Relaxed surfaces of MoCo (Cmme)

Miller indices refer to the conventional cell with roughly a = 3.0 Å, b = 4.3 Å, c = 8.4 Å. A slab's termination, or an adsorbate's site, needn't be the most stable one. Unless it was free, the lattice is the bulk crystal's, which may come from another functional.

A (110) slab (10 Co and 10 Mo atoms, net moment 19.1 μB), relaxed in r2SCAN:
20
Lattice="2.6008 0 0 0 8.3816 0 0 0 25.7861" pbc="T T F"
Mo 0.185 1.088 7.381
Co 2.496 4.975 7.739
Mo 1.041 7.215 8.397
Co 1.074 3.163 8.632
Mo 2.041 1.085 9.756
Co 1.811 5.082 9.943
Co 0.305 3.219 11.045
Mo 0.265 7.216 10.965
Mo 1.225 1.133 12.294
Co 1.17 5.121 12.308
Co 2.131 3.261 13.478
Mo 2.075 7.249 13.493
Co 0.395 5.162 14.741
Mo 0.435 1.166 14.821
Co 1.489 3.299 15.843
Mo 1.259 7.297 16.03
Co 2.227 5.218 17.154
Mo 2.26 1.166 17.389
Co 0.804 3.407 18.047
Mo 0.515 7.294 18.405

A (111) slab (10 Co and 10 Mo atoms, net moment 18.8 μB), relaxed in r2SCAN:
20
Lattice="2.6008 0 0 0.7503 8.7437 0 0 0 25.977" pbc="T T F"
Mo 1.683 7.734 7.392
Co 2.571 5.313 8.141
Co 0.799 3.227 8.842
Mo 1.826 0.881 8.959
Mo 0.932 7.094 9.665
Co 1.787 4.717 10.386
Co 2.685 2.536 10.984
Mo 1.052 0.21 11.433
Mo 2.714 6.399 12.116
Co 1.012 4.028 12.694
Co 1.939 1.879 13.283
Mo 0.987 8.251 13.861
Mo 1.899 5.696 14.544
Co 2.867 3.371 14.993
Co 1.164 1.189 15.591
Mo 2.769 7.556 16.312
Mo 1.124 5.025 17.018
Co 2.152 2.68 17.135
Co 0.38 0.594 17.836
Mo 2.018 6.917 18.585
